Relaxed structures from a DFT study of an adlayer of Cp on Rh(211)

They can include metastable forms and reference structures, such as a clean host or a free molecule. Learned potentials proposed many of the starting structures, and made any amorphous part.

A slab (C45H45Rh120), relaxed in rev-vdW-DF2 with the first 60 atoms held:
210
Lattice="13.4753 0 0 -2.6951 13.2031 0 0 0 27.5" pbc="T T F"
Rh 6.738 0 6
Rh -0.27 1.32 6
Rh 6.199 2.641 6
Rh -0.808 3.961 6
Rh 5.66 5.281 6
Rh -1.347 6.601 6
Rh 5.121 7.922 6
Rh -1.887 9.242 6
Rh 4.582 10.562 6
Rh -2.426 11.883 6
Rh 2.156 0.44 6.778
Rh 8.624 1.76 6.778
Rh 1.617 3.081 6.778
Rh 8.085 4.401 6.778
Rh 1.078 5.721 6.778
Rh 7.546 7.042 6.778
Rh 0.539 8.362 6.778
Rh 7.007 9.682 6.778
Rh 0 11.002 6.778
Rh 6.468 12.323 6.778
Rh 11.05 0.88 7.556
Rh 4.043 2.2 7.556
Rh 10.511 3.521 7.556
Rh 3.504 4.841 7.556
Rh 9.972 6.161 7.556
Rh 2.965 7.482 7.556
Rh 9.433 8.802 7.556
Rh 2.426 10.122 7.556
Rh 8.894 11.443 7.556
Rh 1.887 12.763 7.556
Rh 0 0 8.334
Rh 6.468 1.32 8.334
Rh -0.539 2.641 8.334
Rh 5.929 3.961 8.334
Rh -1.078 5.281 8.334
Rh 5.39 6.601 8.334
Rh -1.617 7.922 8.334
Rh 4.851 9.242 8.334
Rh -2.156 10.562 8.334
Rh 4.312 11.883 8.334
Rh 8.894 0.44 9.112
Rh 1.887 1.76 9.112
Rh 8.355 3.081 9.112
Rh 1.347 4.401 9.112
Rh 7.816 5.721 9.112
Rh 0.808 7.042 9.112
Rh 7.277 8.362 9.112
Rh 0.27 9.682 9.112
Rh 6.738 11.002 9.112
Rh -0.269 12.323 9.112
Rh 4.312 0.88 9.89
Rh 10.78 2.2 9.89
Rh 3.773 3.521 9.89
Rh 10.241 4.841 9.89
Rh 3.234 6.161 9.89
Rh 9.702 7.482 9.89
Rh 2.695 8.802 9.89
Rh 9.163 10.122 9.89
Rh 2.156 11.443 9.89
Rh 8.624 12.763 9.89
Rh 13.199 1.321 10.636
Rh 6.194 2.636 10.621
Rh 12.655 3.957 10.64
Rh 5.65 5.288 10.636
Rh 12.118 6.6 10.644
Rh 5.105 7.927 10.637
Rh 11.578 9.236 10.647
Rh 4.573 10.564 10.647
Rh 11.047 11.885 10.622
Rh 4.036 13.194 10.64
Rh 2.136 0.445 11.433
Rh 8.609 1.74 11.414
Rh 1.595 3.081 11.408
Rh 8.059 4.389 11.399
Rh 1.064 5.708 11.417
Rh 7.532 7.048 11.402
Rh 0.514 8.37 11.423
Rh 6.99 9.681 11.45
Rh -0.013 11.002 11.417
Rh 6.448 12.315 11.416
Rh 11.038 0.864 12.225
Rh 4.047 2.221 12.22
Rh 10.511 3.522 12.178
Rh 3.48 4.848 12.242
Rh 9.969 6.165 12.234
Rh 2.961 7.486 12.221
Rh 2.414 10.099 12.227
Rh 8.882 11.438 12.224
Rh 1.871 12.786 12.199
Rh 9.429 8.794 12.251
Rh 11.302 10.55 12.943
Rh 10.755 13.194 12.933
Rh 6.459 1.344 12.953
Rh 12.917 2.622 13.026
Rh 5.913 3.971 12.966
Rh -1.084 5.309 12.964
Rh 5.375 6.595 12.961
Rh 11.812 7.894 13.01
Rh 4.837 9.24 12.953
Rh 4.284 11.888 13.027
Rh 8.341 3.082 13.662
Rh 7.796 5.702 13.671
Rh 0.78 7.04 13.67
Rh 8.864 0.441 13.808
Rh 1.879 1.765 13.774
Rh 1.295 4.411 13.85
Rh 7.285 8.373 13.787
Rh 0.219 9.652 13.813
Rh -0.309 12.349 13.756
Rh 6.71 10.997 13.851
Rh 10.215 4.832 14.417
Rh 4.333 0.925 14.489
Rh 3.858 3.564 14.498
Rh 3.184 6.169 14.512
Rh 2.717 8.771 14.501
Rh 9.198 10.144 14.497
Rh 2.049 11.432 14.53
Rh 8.716 12.759 14.485
Rh 10.626 2.241 14.572
Rh 9.649 7.364 14.863
C 12.887 2.482 15.114
C 4.205 11.953 15.135
H 5.191 7.251 15.296
C 7.531 0.057 15.442
C 0.55 1.59 15.417
C -0.138 3.846 15.443
C 6.279 7.228 15.391
C 5.229 10.938 15.446
H 6.279 2.561 15.516
H -1.869 9.406 15.511
C -1.066 10.131 15.496
C -1.329 11.569 15.472
H -2.345 11.947 15.505
C 7.029 5.985 15.594
H -0.482 7.118 15.625
H 0.38 0.564 15.713
H 6.983 0.944 15.711
H 12.006 2.07 15.731
H -0.825 4.655 15.677
H 4.925 9.919 15.671
H 6.511 5.056 15.824
H 3.273 11.77 15.801
C 1.635 2.383 15.881
C 1.208 3.784 15.909
C 7.045 8.32 15.912
C 6.395 11.59 15.934
C 6.154 13.037 15.92
C 0.241 9.923 16.016
C -0.174 12.237 15.972
C 5.341 2.43 16.053
H 7.835 3.582 16.162
H 10.432 4.412 16.309
C 8.253 6.352 16.296
H 6.601 9.224 16.308
C 0.857 11.238 16.278
H 2.511 0.014 16.436
C 10.066 3.334 16.421
H 1.289 7.266 16.412
C 2.36 7.432 16.44
H 2.436 2.01 16.507
C -1.07 6.861 16.514
C 8.273 7.772 16.481
H 0.523 9.013 16.533
H 9.359 0.545 16.568
H 1.637 4.511 16.588
H 4.998 4.572 16.611
H 10.844 8.356 16.576
H 7.091 11.144 16.633
C 8.644 3.154 16.746
C 4.659 3.543 16.667
C 11.014 7.275 16.671
H 8.551 10.184 16.654
H 8.248 12.884 16.737
H 5.468 0.295 16.784
C 4.924 1.235 16.752
C 3.285 6.387 16.804
C 2.98 8.69 16.793
C 9.198 12.354 16.801
H 8.798 5.646 16.912
C 9.349 10.902 16.851
H 2.993 5.368 17.024
H 2.444 9.61 16.998
H 1.488 11.385 17.163
H 8.788 8.273 17.297
C 4.384 7.01 17.496
C 4.205 8.377 17.48
C 10.777 2.692 17.55
C -0.676 6.141 17.613
H 11.853 2.742 17.707
C 10.417 10.621 17.733
C 10.193 12.892 17.669
C 4.077 1.649 17.83
C 3.928 3.029 17.788
H 0.304 5.702 17.794
H 13.011 0.744 17.904
C 8.525 2.411 17.891
H 5.223 6.481 17.949
H 4.87 9.114 17.929
C 10.62 6.727 17.984
H 10.776 9.636 18.025
C 10.929 11.84 18.224
H 7.591 2.083 18.348
C 9.854 2.13 18.393
H 3.339 3.623 18.487
C 11.684 6.06 18.527
H 9.672 6.878 18.493
H 3.626 0.981 18.565
H -1.725 11.938 18.933
H 10.08 1.574 19.303
H 11.7 5.566 19.498

A slab (Rh120), relaxed in rev-vdW-DF2 with the first 60 atoms held:
120
Lattice="13.4753 0 0 -2.6951 13.2031 0 0 0 27.5" pbc="T T F"
Rh 6.738 0 6
Rh -0.27 1.32 6
Rh 6.199 2.641 6
Rh -0.808 3.961 6
Rh 5.66 5.281 6
Rh -1.347 6.601 6
Rh 5.121 7.922 6
Rh -1.887 9.242 6
Rh 4.582 10.562 6
Rh -2.426 11.883 6
Rh 2.156 0.44 6.778
Rh 8.624 1.76 6.778
Rh 1.617 3.081 6.778
Rh 8.085 4.401 6.778
Rh 1.078 5.721 6.778
Rh 7.546 7.042 6.778
Rh 0.539 8.362 6.778
Rh 7.007 9.682 6.778
Rh 0 11.002 6.778
Rh 6.468 12.323 6.778
Rh 11.05 0.88 7.556
Rh 4.043 2.2 7.556
Rh 10.511 3.521 7.556
Rh 3.504 4.841 7.556
Rh 9.972 6.161 7.556
Rh 2.965 7.482 7.556
Rh 9.433 8.802 7.556
Rh 2.426 10.122 7.556
Rh 8.894 11.443 7.556
Rh 1.887 12.763 7.556
Rh 0 0 8.334
Rh 6.468 1.32 8.334
Rh -0.539 2.641 8.334
Rh 5.929 3.961 8.334
Rh -1.078 5.281 8.334
Rh 5.39 6.601 8.334
Rh -1.617 7.922 8.334
Rh 4.851 9.242 8.334
Rh -2.156 10.562 8.334
Rh 4.312 11.883 8.334
Rh 8.894 0.44 9.112
Rh 1.887 1.76 9.112
Rh 8.355 3.081 9.112
Rh 1.347 4.401 9.112
Rh 7.816 5.721 9.112
Rh 0.808 7.042 9.112
Rh 7.277 8.362 9.112
Rh 0.27 9.682 9.112
Rh 6.738 11.002 9.112
Rh -0.269 12.323 9.112
Rh 4.312 0.88 9.89
Rh 10.78 2.2 9.89
Rh 3.773 3.521 9.89
Rh 10.241 4.841 9.89
Rh 3.234 6.161 9.89
Rh 9.702 7.482 9.89
Rh 2.695 8.802 9.89
Rh 9.163 10.122 9.89
Rh 2.156 11.443 9.89
Rh 8.624 12.763 9.89
Rh 13.185 1.316 10.654
Rh 6.178 2.636 10.654
Rh 12.646 3.957 10.654
Rh 5.639 5.277 10.654
Rh 12.107 6.597 10.654
Rh 5.099 7.918 10.654
Rh 11.568 9.238 10.654
Rh 4.561 10.559 10.654
Rh 11.029 11.879 10.654
Rh 4.022 13.199 10.654
Rh 2.122 0.433 11.392
Rh 8.591 1.753 11.391
Rh 1.584 3.074 11.392
Rh 8.052 4.394 11.391
Rh 1.045 5.714 11.392
Rh 7.512 7.034 11.392
Rh 0.506 8.355 11.391
Rh 6.973 9.675 11.392
Rh -0.034 10.995 11.391
Rh 6.435 12.316 11.391
Rh 11.046 0.88 12.177
Rh 4.039 2.2 12.177
Rh 10.507 3.521 12.177
Rh 3.499 4.841 12.177
Rh 9.968 6.162 12.177
Rh 2.961 7.482 12.177
Rh 9.43 8.802 12.177
Rh 2.421 10.123 12.177
Rh 8.89 11.443 12.177
Rh 1.882 12.763 12.176
Rh -0.001 0.004 13.037
Rh 6.467 1.323 13.038
Rh -0.54 2.644 13.038
Rh 5.928 3.964 13.038
Rh -1.079 5.284 13.037
Rh 5.389 6.605 13.037
Rh -1.617 7.925 13.037
Rh 4.85 9.245 13.037
Rh -2.156 10.566 13.037
Rh 4.311 11.886 13.038
Rh 8.881 0.439 13.691
Rh 1.874 1.759 13.692
Rh 8.342 3.079 13.691
Rh 1.335 4.4 13.692
Rh 7.803 5.72 13.692
Rh 0.797 7.04 13.692
Rh 7.265 8.361 13.693
Rh 0.258 9.681 13.692
Rh 6.725 11.002 13.692
Rh -0.281 12.322 13.692
Rh 4.255 0.869 14.413
Rh 10.722 2.189 14.412
Rh 3.716 3.509 14.413
Rh 10.182 4.829 14.412
Rh 3.176 6.15 14.413
Rh 9.643 7.47 14.413
Rh 2.637 8.791 14.412
Rh 9.104 10.111 14.413
Rh 2.098 11.432 14.412
Rh 8.565 12.751 14.412
